Relaxed point defects in CdInPS (R3m)

Each is one defect in a periodic cell, named by the atoms that it adds and removes. Nearby atoms may have rearranged, and its site needn't be the most stable one. Unless it was free, the lattice is the bulk crystal's, which may come from another functional.

Cd in place of one S atom (Cd13In12P12S11, charge +1, atomic moments summing to 0.4 μB), loosely relaxed in r2SCAN+rVV10:
48
Lattice="-8.2958 2.3948 -6.7899 -2.074 -8.3818 -6.7899 -10.3698 1.1974 6.7899" pbc="T T T"
P -10.359 -5.963 -10.968
In -10.358 -3.548 -10.234
S -4.232 -7.129 -7.758
S -6.222 -3.611 -7.767
S -14.445 -3.61 -7.719
S -10.345 -3.585 -7.704
S -8.269 0.052 -7.672
Cd -16.415 -4.984 -6.886
Cd -8.274 -4.788 -6.799
Cd -4.155 -4.751 -6.776
Cd -10.376 -1.21 -6.786
Cd -6.228 -1.249 -6.772
Cd -12.377 -4.776 -6.713
Cd -8.715 2.28 -6.616
P -16.593 -4.775 -4.351
P -8.247 -4.785 -4.258
P -4.135 -4.785 -4.258
P -14.497 -1.234 -4.305
P -10.361 -1.181 -4.256
P -12.429 2.381 -4.251
P -12.346 -4.831 -4.156
P -6.218 -1.212 -4.249
P -18.661 -1.129 -4.146
In -10.239 -6.12 -3.602
In -14.505 -5.965 -3.499
In -6.186 -6.004 -3.464
In -16.579 -2.386 -3.506
In -12.426 -2.391 -3.472
In -8.304 -2.387 -3.46
In -4.141 -2.398 -3.453
In -14.484 1.142 -3.49
In -6.191 1.185 -3.494
In -10.371 1.193 -3.404
S -12.544 -2.264 -0.961
S -14.504 1.061 -0.973
S -6.224 1.211 -0.963
S -8.366 -2.458 -0.935
S -4.145 -2.397 -0.928
S -10.343 1.226 -0.89
Cd -10.438 -5.916 -0.71
Cd -8.274 -0.047 -0.071
Cd -6.248 -3.595 -0.031
Cd -4.213 -0.01 0.009
Cd -10.557 -3.345 0.143
Cd -12.403 0.047 0.061
P -8.263 -0.099 2.459
P -12.437 0.014 2.572
In -10.359 -1.141 3.383

Cd in place of one S atom (Cd13In12P12S11, charge +3, atomic moments summing to 0.5 μB), relaxed in r2SCAN+rVV10:
48
Lattice="-8.2958 2.3948 -6.7899 -2.074 -8.3818 -6.7899 -10.3698 1.1974 6.7899" pbc="T T T"
P -10.359 -5.982 -10.939
In -10.418 -3.575 -10.23
S -4.159 -7.145 -7.725
S -14.482 -3.558 -7.744
S -10.332 -3.563 -7.71
S -6.204 -3.63 -7.735
S -8.232 0.001 -7.74
Cd -8.28 -4.769 -6.789
Cd -12.405 -4.737 -6.799
Cd -4.148 -4.778 -6.744
Cd -6.218 -1.349 -6.689
Cd -10.432 -1.224 -6.746
Cd -16.224 -4.908 -6.607
Cd -8.688 2.251 -6.566
P -12.495 -4.745 -4.252
P -14.505 -1.235 -4.283
P -12.403 2.399 -4.268
P -16.611 -4.791 -4.18
P -8.255 -4.76 -4.243
P -4.163 -4.781 -4.239
P -18.674 -1.262 -4.237
P -10.349 -1.158 -4.24
P -6.223 -1.209 -4.203
In -10.377 -5.906 -3.818
In -14.425 1.141 -3.572
In -6.211 -6.008 -3.476
In -16.561 -2.382 -3.454
In -12.404 -2.352 -3.479
In -8.312 -2.369 -3.455
In -14.52 -6 -3.442
In -4.163 -2.411 -3.43
In -10.371 1.205 -3.392
In -6.224 1.164 -3.43
Cd -16.599 2.898 -1.561
S -12.484 -2.364 -0.956
S -14.584 1.198 -0.979
S -8.265 -2.39 -0.918
S -4.115 -2.366 -0.92
S -10.385 1.228 -0.872
S -6.211 1.224 -0.904
Cd -8.279 0.032 -0.088
Cd -6.175 -3.572 -0.006
Cd -12.434 0 0.025
Cd -4.159 0.014 -0.001
Cd -10.388 -3.174 0.13
P -12.492 0.013 2.535
P -8.307 -0.047 2.554
In -10.474 -1.256 3.266

Cd in place of one S atom (Cd13In12P12S11, charge -1, atomic moments summing to 0.5 μB), relaxed in r2SCAN+rVV10:
48
Lattice="-8.2958 2.3948 -6.7899 -2.074 -8.3818 -6.7899 -10.3698 1.1974 6.7899" pbc="T T T"
P -10.402 -5.995 -11.01
In -10.355 -3.579 -10.283
S -6.274 -3.665 -7.78
S -10.366 -3.611 -7.752
S -8.346 -0.216 -7.83
S -4.245 -7.167 -7.709
S -14.395 -3.579 -7.708
Cd -16.501 -4.737 -6.836
Cd -6.258 -1.316 -6.791
Cd -2.13 -8.229 -6.75
Cd -12.373 -4.831 -6.707
Cd -8.338 -4.813 -6.739
Cd -10.414 -1.249 -6.744
P -18.662 -1.286 -4.476
P -16.542 -4.813 -4.294
P -4.146 -4.785 -4.267
P -14.537 -1.2 -4.302
P -6.19 -1.167 -4.27
P -12.327 -4.844 -4.176
P -8.298 -4.757 -4.213
P -10.373 -1.223 -4.221
P -12.455 2.403 -4.229
In -14.447 -5.981 -3.451
In -6.228 -5.961 -3.454
In -16.604 -2.412 -3.528
In -12.494 -2.419 -3.475
In -4.129 -2.391 -3.473
In -14.565 1.194 -3.526
In -6.204 1.23 -3.499
In -8.237 -2.356 -3.429
In -10.397 1.173 -3.443
In -10.268 -5.289 -2.614
Cd -16.636 2.916 -1.456
S -14.504 1.047 -0.956
S -6.242 1.204 -0.951
S -12.486 -2.378 -0.943
S -4.137 -2.386 -0.938
S -8.268 -2.28 -0.886
S -10.375 1.19 -0.906
Cd -10.391 -3.811 -0.271
Cd -14.539 -3.566 -0.011
Cd -6.242 -3.566 -0.037
Cd -12.424 -0.05 0.034
Cd -4.206 -0.008 0.032
Cd -8.301 0.072 0.108
P -12.424 -0.005 2.551
P -8.318 0.211 2.679
In -10.331 -1.289 3.171

Cd in place of one S atom (Cd13In12P12S11, charge -3, atomic moments summing to 0.5 μB), relaxed in r2SCAN+rVV10:
48
Lattice="-8.2958 2.3948 -6.7899 -2.074 -8.3818 -6.7899 -10.3698 1.1974 6.7899" pbc="T T T"
P -10.468 -6.009 -11.049
In -10.342 -3.585 -10.322
S -10.306 -3.725 -7.78
S -14.1 -3.405 -7.807
S -8.502 -0.254 -7.765
S -4.209 -7.197 -7.666
Cd -18.344 -5.093 -7.708
S -6.171 -3.558 -7.699
Cd -12.348 -4.955 -6.82
Cd -8.208 -4.802 -6.76
Cd -10.531 -1.383 -6.785
Cd -16.295 -3.828 -6.557
P -18.667 -1.25 -4.477
P -12.537 -4.787 -4.335
P -8.353 -4.781 -4.254
P -4.151 -4.785 -4.302
P -10.43 -1.24 -4.26
P -6.232 -1.163 -4.276
P -14.568 -1.165 -4.243
P -12.509 2.404 -4.215
P -16.546 -4.803 -4.148
In -6.259 -5.937 -3.492
In -8.289 -2.384 -3.468
In -4.159 -2.39 -3.497
In -10.436 1.161 -3.456
In -6.256 1.25 -3.521
In -14.519 -6.042 -3.426
In -16.661 -2.38 -3.429
In -12.521 -2.425 -3.428
In -14.629 1.237 -3.425
In -10.523 -5.646 -2.993
S -8.304 -2.308 -0.955
S -4.142 -2.328 -0.951
S -6.271 1.211 -0.96
S -12.248 -2.589 -0.934
S -10.419 1.074 -0.928
S -14.507 1.189 -0.904
Cd -10.1 -4.372 -0.369
Cd -14.414 -3.558 -0.05
Cd -12.523 -0.197 -0.055
Cd -0.089 -0.095 -0.053
Cd -6.249 -3.445 -0.003
Cd -4.226 0.041 0.041
Cd -16.652 0.068 -0.026
Cd -8.313 0 0.122
P -12.443 -0.038 2.503
P -8.365 0.184 2.65
In -10.358 -1.286 3.269

Cd in place of one P atom (Cd13In12P11S12, charge +1), relaxed in r2SCAN+rVV10:
48
Lattice="-8.2958 2.3948 -6.7899 -2.074 -8.3818 -6.7899 -10.3698 1.1974 6.7899" pbc="T T T"
Cd -10.412 -6.013 -11.112
In -10.555 -3.456 -10.327
S -10.366 -3.576 -7.755
S -4.186 -7.105 -7.668
S -14.517 -3.573 -7.661
S -6.244 -3.582 -7.719
S -8.257 -0.013 -7.637
Cd -8.312 -4.789 -6.795
Cd -16.554 -4.814 -6.714
Cd -12.412 -4.711 -6.739
Cd -4.163 -4.687 -6.742
Cd -14.508 -1.189 -6.723
Cd -10.361 -1.23 -6.739
Cd -6.154 -1.226 -6.735
P -8.316 -4.812 -4.257
P -16.671 -4.811 -4.201
P -12.453 -4.778 -4.205
P -4.275 -4.637 -4.233
P -6.148 -1.377 -4.227
P -10.328 -1.274 -4.202
P -18.699 -1.204 -4.201
P -14.522 -1.204 -4.197
P -12.429 2.434 -4.179
In -10.37 -5.984 -3.455
In -6.228 0.952 -3.458
In -14.568 -5.934 -3.445
In -6.24 -5.933 -3.386
In -8.24 -2.458 -3.388
In -16.625 -2.409 -3.44
In -12.462 -2.411 -3.4
In -14.512 1.181 -3.396
In -4.064 -2.351 -3.326
In -10.657 0.978 -3.237
S -10.302 -5.936 -0.894
S -12.428 -2.354 -0.879
S -8.273 -2.395 -0.875
S -14.47 1.195 -0.875
S -6.187 1.186 -0.909
S -4.113 -2.38 -0.818
S -10.317 1.22 -0.812
Cd -10.367 -3.529 0.076
Cd -12.431 0.006 0.123
Cd -8.215 -0.011 0.07
Cd -4.15 0.006 0.08
P -12.386 0.033 2.645
P -8.264 -0.01 2.601
In -10.331 -1.229 3.373
Cd -10.361 1.253 6.265

Cd in place of one P atom (Cd13In12P11S12, charge +3), relaxed in r2SCAN+rVV10:
48
Lattice="-8.2958 2.3948 -6.7899 -2.074 -8.3818 -6.7899 -10.3698 1.1974 6.7899" pbc="T T T"
In -10.361 -3.262 -10.213
Cd -10.364 -5.988 -9.163
S -4.237 -7.152 -7.716
S -10.377 -3.651 -7.692
S -14.537 -3.58 -7.706
S -6.185 -3.569 -7.698
S -8.313 -0.088 -7.715
Cd -16.599 -4.804 -6.826
Cd -14.544 -1.209 -6.764
Cd -10.444 -1.164 -6.78
Cd -12.56 -4.77 -6.686
Cd -8.192 -4.723 -6.698
P -4.191 -4.778 -4.29
P -16.577 -4.71 -4.295
P -18.589 -1.228 -4.296
P -14.492 -1.183 -4.252
P -10.342 -1.239 -4.274
P -6.234 -1.247 -4.293
P -12.472 2.445 -4.271
P -12.443 -4.774 -4.191
P -8.291 -4.787 -4.207
In -14.539 -5.967 -3.484
In -10.363 -5.987 -3.474
In -4.135 -2.388 -3.477
In -10.566 1.089 -3.471
In -6.225 -5.966 -3.413
In -16.529 -2.36 -3.401
In -12.45 -2.381 -3.439
In -8.285 -2.407 -3.417
In -5.916 1.025 -3.417
In -14.511 1.183 -3.437
S -4.188 -2.413 -0.956
S -10.379 -5.991 -0.916
S -12.418 -2.359 -0.926
S -8.298 -2.416 -0.92
S -14.474 1.206 -0.925
S -10.357 1.208 -0.902
S -6.285 1.226 -0.902
Cd -14.467 -3.555 -0.023
Cd -10.389 -3.588 -0.038
Cd -4.161 -0.075 0.014
Cd -16.534 0.029 -0.026
Cd -8.345 -0.112 0.103
Cd -12.479 -0.019 0.069
P -12.43 0.008 2.575
P -8.283 -0.013 2.598
In -10.366 -1.23 3.307
Cd -10.429 1.167 6.177

Cd in place of one P atom (Cd13In12P11S12, charge +5), relaxed in r2SCAN+rVV10:
48
Lattice="-8.2958 2.3948 -6.7899 -2.074 -8.3818 -6.7899 -10.3698 1.1974 6.7899" pbc="T T T"
In -10.338 -2.954 -10.145
Cd -10.398 -6.007 -8.302
S -4.238 -7.158 -7.761
S -8.317 -0.09 -7.765
S -14.608 -3.555 -7.735
S -10.364 -3.596 -7.718
S -6.095 -3.514 -7.721
Cd -16.642 -4.82 -6.835
Cd -14.536 -1.207 -6.768
Cd -10.45 -1.011 -6.763
Cd -12.711 -4.677 -6.652
Cd -8.041 -4.628 -6.692
P -4.194 -4.805 -4.348
P -16.541 -4.686 -4.319
P -10.342 -1.308 -4.294
P -18.55 -1.207 -4.324
P -14.482 -1.177 -4.276
P -6.256 -1.225 -4.343
P -12.528 2.469 -4.289
P -12.406 -4.816 -4.213
P -8.256 -4.768 -4.238
In -14.511 -5.965 -3.522
In -10.304 -5.952 -3.48
In -12.479 -2.434 -3.484
In -4.161 -2.403 -3.55
In -14.573 1.184 -3.481
In -6.213 -5.954 -3.411
In -8.259 -2.408 -3.41
In -16.506 -2.344 -3.403
In -10.941 0.867 -3.374
In -5.654 0.91 -3.351
S -12.392 -2.361 -0.977
S -4.211 -2.43 -1.021
S -14.464 1.229 -0.975
S -10.376 -5.991 -0.948
S -8.309 -2.49 -0.944
S -10.399 1.182 -0.94
S -6.216 1.211 -0.923
Cd -14.415 -3.578 -0.082
Cd -16.529 0.087 -0.077
Cd -10.424 -3.619 -0.05
Cd -4.029 -0.162 0.033
Cd -8.329 -0.285 0.136
Cd -12.632 -0.107 0.102
P -12.443 0.004 2.569
P -8.304 0.041 2.577
In -10.355 -1.204 3.264
Cd -10.421 1.168 6.069

Cd in place of one P atom (Cd13In12P11S12, charge -1), loosely relaxed in r2SCAN+rVV10:
48
Lattice="-8.2958 2.3948 -6.7899 -2.074 -8.3818 -6.7899 -10.3698 1.1974 6.7899" pbc="T T T"
Cd -10.143 -5.864 -11.609
In -10.693 -3.658 -10.146
S -4.218 -7.12 -7.839
S -6.202 -3.576 -7.772
S -8.279 -0.083 -7.836
S -14.57 -3.595 -7.72
S -10.38 -3.484 -7.619
Cd -8.274 -4.78 -6.889
Cd -16.681 -4.792 -6.776
Cd -4.15 -4.791 -6.771
Cd -14.533 -1.208 -6.779
Cd -6.226 -1.19 -6.775
Cd -12.467 -4.674 -6.732
Cd -10.325 -1.096 -6.639
P -8.321 -4.808 -4.37
P -16.815 -4.843 -4.251
P -6.197 -1.359 -4.253
P -18.825 -1.349 -4.253
P -12.502 -4.685 -4.217
P -4.273 -4.692 -4.249
P -14.538 -1.21 -4.246
P -10.302 -0.98 -4.109
P -12.21 2.338 -4.107
In -10.412 -6.01 -3.694
In -14.642 -5.907 -3.567
In -6.29 -6.003 -3.482
In -8.339 -2.452 -3.484
In -16.657 -2.426 -3.508
In -4.103 -2.371 -3.38
In -12.384 -2.283 -3.444
In -14.386 1.192 -3.445
In -6.444 0.94 -3.345
In -9.924 1.441 -3.053
S -10.246 -5.909 -1.193
S -12.446 -2.378 -0.911
S -8.318 -2.436 -0.931
S -4.135 -2.392 -0.858
S -14.504 1.191 -0.912
S -6.127 1.127 -0.823
S -10.344 1.212 -0.593
Cd -10.413 -3.658 0.014
Cd -8.208 -0.075 0.064
Cd -12.499 -0.031 0.083
Cd -4.029 -0.022 0.153
P -8.229 -0.1 2.578
P -12.414 0.02 2.597
In -10.362 -1.334 3.227
Cd -10.313 1.24 6.177

Cd in place of one P atom (Cd13In12P11S12, charge -3), loosely relaxed in r2SCAN+rVV10:
48
Lattice="-8.2958 2.3948 -6.7899 -2.074 -8.3818 -6.7899 -10.3698 1.1974 6.7899" pbc="T T T"
In -10.283 -4.121 -11.092
Cd -10.299 -5.939 -8.928
S -6.237 -3.6 -7.76
S -4.206 -7.193 -7.723
S -14.457 -3.568 -7.716
S -8.334 -0.042 -7.725
S -10.371 -3.657 -7.585
Cd -16.552 -4.734 -6.8
Cd -14.489 -1.176 -6.759
Cd -4.218 -4.8 -6.733
Cd -10.382 -1.254 -6.718
Cd -6.267 -1.245 -6.741
Cd -12.472 -4.807 -6.635
Cd -8.255 -4.764 -6.608
Cd -8.412 2.328 -6.488
P -16.586 -4.804 -4.279
P -18.671 -1.186 -4.279
In -6.634 1.53 -4.292
P -4.01 -4.844 -4.216
P -14.506 -1.193 -4.219
P -10.412 -1.186 -4.189
P -6.198 -1.056 -4.223
P -12.454 2.353 -4.189
P -12.453 -4.824 -4.127
P -8.208 -4.74 -4.106
In -10.021 1.398 -4.122
In -6.105 -6.013 -3.492
In -16.616 -2.412 -3.542
In -4.234 -2.447 -3.481
In -8.26 -2.282 -3.498
In -14.573 -6.014 -3.437
In -10.31 -5.954 -3.416
In -12.442 -2.408 -3.411
In -14.526 1.203 -3.415
S -10.377 -5.993 -0.923
S -12.453 -2.404 -0.88
S -4.128 -2.378 -0.911
S -8.246 -2.349 -0.929
S -14.53 1.196 -0.883
S -10.367 1.205 -0.872
S -6.28 1.234 -0.802
Cd -10.297 -3.586 -0.009
Cd -12.433 0.008 0.042
Cd -8.331 -0.007 0.149
Cd -4.207 0.025 0.073
P -12.486 -0.025 2.571
P -8.327 0.009 2.659
In -10.416 -1.23 3.349

Cd in place of one P atom (Cd13In12P11S12, charge +2, atomic moments summing to 0.5 μB), relaxed in r2SCAN+rVV10:
48
Lattice="-8.2958 2.3948 -6.7899 -2.074 -8.3818 -6.7899 -10.3698 1.1974 6.7899" pbc="T T T"
Cd -10.381 -6.001 -11.112
In -10.444 -3.336 -10.176
S -4.205 -7.124 -7.673
S -14.525 -3.579 -7.659
S -10.366 -3.601 -7.688
S -6.218 -3.575 -7.678
S -8.279 -0.048 -7.661
Cd -8.277 -4.772 -6.754
Cd -16.578 -4.808 -6.749
Cd -12.458 -4.744 -6.728
Cd -14.52 -1.199 -6.725
Cd -10.398 -1.206 -6.746
P -16.615 -4.752 -4.224
P -12.448 -4.784 -4.202
P -8.299 -4.799 -4.229
P -4.227 -4.721 -4.233
P -10.335 -1.261 -4.219
P -6.199 -1.3 -4.231
P -18.639 -1.217 -4.223
P -14.502 -1.192 -4.204
P -12.462 2.439 -4.212
In -14.549 -5.962 -3.45
In -10.363 -5.985 -3.462
In -6.239 -5.951 -3.373
In -16.568 -2.377 -3.388
In -12.461 -2.413 -3.4
In -8.262 -2.441 -3.374
In -4.119 -2.38 -3.38
In -6.038 0.996 -3.361
In -14.531 1.184 -3.396
In -10.714 0.979 -3.257
S -10.334 -5.958 -0.897
S -12.422 -2.356 -0.883
S -8.284 -2.404 -0.871
S -4.147 -2.396 -0.865
S -14.472 1.202 -0.88
S -6.224 1.207 -0.879
S -10.329 1.217 -0.841
Cd -10.378 -3.556 0.042
Cd -14.499 -3.514 0.04
Cd -16.523 0.002 0.043
Cd -12.431 0.008 0.107
Cd -8.263 -0.035 0.07
Cd -4.165 -0.026 0.052
P -12.425 0.012 2.622
P -8.283 -0.011 2.595
In -10.359 -1.221 3.352
Cd -10.388 1.212 6.211

Cd in place of one P atom (Cd13In12P11S12, charge -2, atomic moments summing to 0.6 μB), loosely relaxed in r2SCAN+rVV10:
48
Lattice="-8.2958 2.3948 -6.7899 -2.074 -8.3818 -6.7899 -10.3698 1.1974 6.7899" pbc="T T T"
Cd -10.375 -5.985 -13.303
In -10.466 -4.095 -11.075
Cd -10.252 -5.914 -8.873
S -6.243 -3.6 -7.787
S -4.158 -7.181 -7.712
S -14.472 -3.573 -7.715
S -8.301 -0.002 -7.712
S -10.356 -3.627 -7.601
Cd -4.212 -4.772 -6.772
Cd -16.558 -4.746 -6.794
Cd -6.241 -1.252 -6.773
Cd -14.492 -1.183 -6.769
Cd -10.35 -1.222 -6.748
Cd -12.464 -4.772 -6.643
Cd -8.235 -4.751 -6.614
P -16.69 -4.834 -4.272
P -18.753 -1.259 -4.271
In -6.706 1.364 -4.279
P -4.1 -4.774 -4.246
P -14.526 -1.206 -4.23
P -10.356 -1.157 -4.215
P -6.183 -1.165 -4.247
P -12.401 2.387 -4.218
P -12.486 -4.771 -4.135
P -8.286 -4.784 -4.118
In -10.034 1.391 -3.921
In -16.656 -2.431 -3.553
In -6.157 -5.976 -3.483
In -4.153 -2.398 -3.457
In -8.252 -2.345 -3.483
In -14.611 -5.974 -3.433
In -10.393 -6.006 -3.432
In -12.428 -2.354 -3.414
In -14.471 1.185 -3.417
S -10.363 -5.983 -0.933
S -12.439 -2.376 -0.889
S -8.254 -2.365 -0.926
S -4.12 -2.378 -0.905
S -14.501 1.192 -0.891
S -10.335 1.22 -0.858
S -6.249 1.231 -0.815
Cd -10.313 -3.583 -0.002
Cd -4.163 0.032 0.039
Cd -12.418 0.016 0.059
Cd -8.293 -0.023 0.144
P -12.434 0.008 2.581
P -8.298 -0.053 2.653
In -10.408 -1.283 3.357

Cd in place of one In atom (Cd13In11P12S12, charge -1), relaxed in r2SCAN+rVV10:
48
Lattice="-8.2958 2.3948 -6.7899 -2.074 -8.3818 -6.7899 -10.3698 1.1974 6.7899" pbc="T T T"
Cd -10.352 -5.98 -13.56
P -10.386 -6 -11.023
In -10.364 -3.604 -10.239
S -4.146 -7.191 -7.712
S -14.513 -3.596 -7.733
S -10.367 -3.6 -7.713
S -6.205 -3.583 -7.728
S -8.3 0 -7.715
Cd -16.598 -4.779 -6.772
Cd -12.457 -4.791 -6.752
Cd -8.279 -4.784 -6.758
Cd -14.536 -1.209 -6.782
Cd -10.372 -1.204 -6.774
P -8.288 -4.79 -4.252
P -4.129 -4.788 -4.252
P -14.504 -1.196 -4.252
P -6.21 -1.186 -4.251
P -16.594 -4.793 -4.236
P -12.437 -4.809 -4.243
P -18.668 -1.206 -4.237
P -10.369 -1.21 -4.244
P -12.448 2.397 -4.244
In -14.502 -5.97 -3.468
In -6.228 -5.963 -3.483
In -16.579 -2.391 -3.473
In -12.448 -2.435 -3.48
In -8.277 -2.419 -3.485
In -4.139 -2.392 -3.464
In -14.547 1.203 -3.479
In -10.389 1.181 -3.452
In -6.225 1.204 -3.45
Cd -10.358 -5.993 -3.43
S -10.365 -5.994 -0.862
S -12.432 -2.395 -0.932
S -8.298 -2.403 -0.945
S -4.151 -2.398 -0.928
S -14.506 1.202 -0.932
S -10.368 1.194 -0.925
S -6.227 1.198 -0.924
Cd -14.509 -3.595 0.004
Cd -10.372 -3.619 0.017
Cd -16.586 0.012 0.004
Cd -12.446 -0.006 0.016
Cd -8.303 -0.026 0.033
Cd -4.154 -0.001 0.015
P -12.436 0.001 2.55
P -8.302 0 2.542
In -10.345 -1.2 3.319

In in place of one S atom (Cd12In13P12S11, charge +1), relaxed in r2SCAN+rVV10:
48
Lattice="-8.2958 2.3948 -6.7899 -2.074 -8.3818 -6.7899 -10.3698 1.1974 6.7899" pbc="T T T"
P -10.373 -5.982 -10.943
In -10.347 -3.511 -10.369
S -10.339 -3.561 -7.827
S -6.256 -3.623 -7.807
S -14.507 -3.547 -7.755
S -8.327 -0.16 -7.809
S -4.149 -7.182 -7.71
Cd -12.384 -4.74 -6.854
Cd -8.331 -4.761 -6.781
Cd -6.213 -1.332 -6.751
Cd -10.471 -1.27 -6.745
Cd -16.092 -5.053 -6.551
Cd -8.787 2.071 -6.551
P -4.174 -4.769 -4.293
P -12.458 -4.708 -4.33
P -8.309 -4.694 -4.263
P -14.566 -1.127 -4.312
P -10.375 -1.178 -4.23
P -6.184 -1.172 -4.249
P -12.418 2.422 -4.248
P -16.555 -4.805 -4.14
In -16.625 -2.347 -3.553
In -6.264 -5.945 -3.509
In -4.119 -2.395 -3.467
In -12.517 -2.323 -3.497
In -14.521 1.251 -3.526
In -14.426 -5.992 -3.444
In -8.257 -2.316 -3.415
In -10.392 1.19 -3.376
In -6.21 1.187 -3.432
In -10.408 -5.38 -3.002
In -16.56 3.035 -1.154
S -12.445 -2.439 -0.981
S -4.153 -2.379 -0.94
S -8.339 -2.272 -0.877
S -14.431 1.042 -0.945
S -10.343 1.21 -0.858
S -6.235 1.218 -0.896
Cd -10.365 -3.946 -0.437
Cd -14.535 -3.547 -0.029
Cd -6.285 -3.521 -0.047
Cd -12.335 -0.138 0.027
Cd -4.187 0.003 0.011
Cd -8.279 0.096 0.18
P -10.354 -3.637 2.213
P -12.422 0.004 2.54
P -8.304 0.292 2.812
In -10.329 -1.257 3.15

In in place of one S atom (Cd12In13P12S11, charge +5), relaxed in r2SCAN+rVV10:
48
Lattice="-8.2958 2.3948 -6.7899 -2.074 -8.3818 -6.7899 -10.3698 1.1974 6.7899" pbc="T T T"
P -10.34 -5.974 -11.117
In -10.567 -3.532 -10.162
S -4.244 -7.132 -7.831
S -14.477 -3.528 -7.77
S -8.296 -0.111 -7.83
S -10.327 -3.638 -7.723
S -6.165 -3.558 -7.697
Cd -12.432 -4.769 -6.87
Cd -10.414 -1.262 -6.857
Cd -8.216 -4.745 -6.812
Cd -8.897 2.048 -6.781
Cd -16.056 -5.06 -6.686
In -18.676 -3.603 -5.338
P -12.483 -4.752 -4.327
P -8.29 -4.787 -4.284
P -4.223 -4.766 -4.308
P -6.234 -1.281 -4.304
P -14.44 -1.156 -4.308
P -10.326 -1.205 -4.342
P -12.43 2.435 -4.345
P -16.66 -4.762 -4.212
P -18.671 -1.28 -4.209
In -10.388 -6.005 -3.959
In -14.408 -6.099 -3.526
In -6.251 -6.001 -3.496
In -12.388 -2.367 -3.523
In -8.321 -2.415 -3.496
In -4.168 -2.412 -3.457
In -10.536 1.103 -3.465
In -14.462 1.225 -3.525
In -6.263 0.992 -3.372
In -16.406 -2.296 -3.349
S -12.451 -2.408 -1.003
S -8.222 -2.391 -0.979
S -4.112 -2.377 -0.972
S -14.531 1.197 -1.005
S -10.339 1.218 -0.995
S -6.239 1.256 -0.934
Cd -12.441 0.001 -0.144
Cd -8.276 0.003 -0.085
Cd -4.225 -0.011 -0.071
Cd -14.487 -3.586 -0.014
Cd -6.162 -3.556 -0.022
Cd -16.567 0.025 -0.01
Cd -10.337 -2.997 0.105
P -12.504 -0.04 2.39
P -8.281 -0.062 2.459
In -10.408 -1.056 3.265

In in place of one S atom (Cd12In13P12S11, charge -1), loosely relaxed in r2SCAN+rVV10:
48
Lattice="-8.2958 2.3948 -6.7899 -2.074 -8.3818 -6.7899 -10.3698 1.1974 6.7899" pbc="T T T"
P -10.445 -6.026 -10.971
In -10.324 -3.585 -10.352
S -10.34 -3.626 -7.805
S -6.239 -3.557 -7.846
S -8.42 -0.205 -7.758
S -4.364 -7.18 -7.675
In -18.604 -4.593 -7.737
S -14.31 -3.527 -7.746
Cd -8.261 -4.784 -6.889
Cd -16.153 -5 -6.817
Cd -12.337 -4.848 -6.798
Cd -4.225 -4.761 -6.823
Cd -10.464 -1.296 -6.751
Cd -6.27 -1.192 -6.8
P -18.65 -1.26 -4.564
P -8.146 -4.629 -4.375
P -16.506 -4.821 -4.28
P -12.446 -4.758 -4.285
P -4.123 -4.772 -4.294
P -14.563 -1.102 -4.296
P -6.177 -1.138 -4.266
P -10.401 -1.211 -4.223
P -12.472 2.4 -4.185
In -16.603 -2.395 -3.594
In -6.192 -5.958 -3.474
In -12.54 -2.36 -3.5
In -4.138 -2.392 -3.459
In -6.202 1.252 -3.498
In -14.457 -6.019 -3.395
In -8.243 -2.278 -3.422
In -10.416 1.165 -3.366
In -14.571 1.257 -3.358
In -10.225 -5.426 -3.24
S -12.474 -2.5 -0.982
S -4.179 -2.4 -0.927
S -8.371 -2.329 -0.887
S -14.381 0.914 -0.869
S -6.303 1.179 -0.931
S -10.373 1.125 -0.838
Cd -10.46 -4.029 -0.468
Cd -6.301 -3.539 -0.027
Cd -12.349 -0.22 0.096
Cd -4.296 -0.044 0.076
Cd -0.284 -0.026 0.068
Cd -8.311 0.023 0.244
P -12.402 -0.035 2.6
P -8.322 0.245 2.843
In -10.327 -1.299 3.296

In in place of one S atom (Cd12In13P12S11, charge -3), loosely relaxed in r2SCAN+rVV10:
48
Lattice="-8.2958 2.3948 -6.7899 -2.074 -8.3818 -6.7899 -10.3698 1.1974 6.7899" pbc="T T T"
P -10.461 -6.076 -10.957
In -10.32 -3.64 -10.331
S -10.352 -3.695 -7.784
S -14.377 -3.547 -7.817
S -6.079 -3.547 -7.747
S -4.328 -7.243 -7.626
S -8.408 -0.193 -7.634
Cd -12.45 -4.86 -6.858
Cd -8.17 -4.75 -6.94
Cd -10.468 -1.364 -6.758
Cd -14.521 -1.227 -6.763
Cd -16.502 -4.609 -6.746
Cd -8.471 2.24 -6.73
P -12.459 -4.839 -4.363
P -8.265 -4.802 -4.442
P -4.112 -4.806 -4.27
P -6.19 -1.206 -4.276
P -16.503 -4.832 -4.186
P -10.392 -1.265 -4.231
P -18.629 -1.153 -4.201
P -14.481 -1.204 -4.235
P -12.486 2.366 -4.229
In -6.237 -5.971 -3.537
In -8.265 -2.458 -3.544
In -16.571 -2.414 -3.487
In -4.128 -2.415 -3.456
In -6.207 1.212 -3.534
In -14.458 -6.015 -3.36
In -10.328 -5.99 -3.44
In -12.448 -2.507 -3.425
In -10.442 1.125 -3.396
In -14.59 1.207 -3.428
S -8.152 -2.32 -1.031
S -6.277 1.217 -0.989
S -12.359 -2.458 -0.911
S -4.145 -2.421 -0.923
S -10.487 1.106 -0.882
S -14.512 1.269 -0.914
In -10.512 -6.081 -0.8
Cd -8.344 -0.002 -0.059
Cd -14.421 -3.647 -0.012
Cd -10.132 -3.622 0.023
Cd -12.598 -0.109 0.023
Cd -4.311 -0.04 0.036
Cd -16.556 0.055 -0.017
P -8.324 -0.032 2.434
P -12.425 -0.02 2.576
In -10.341 -1.19 3.422
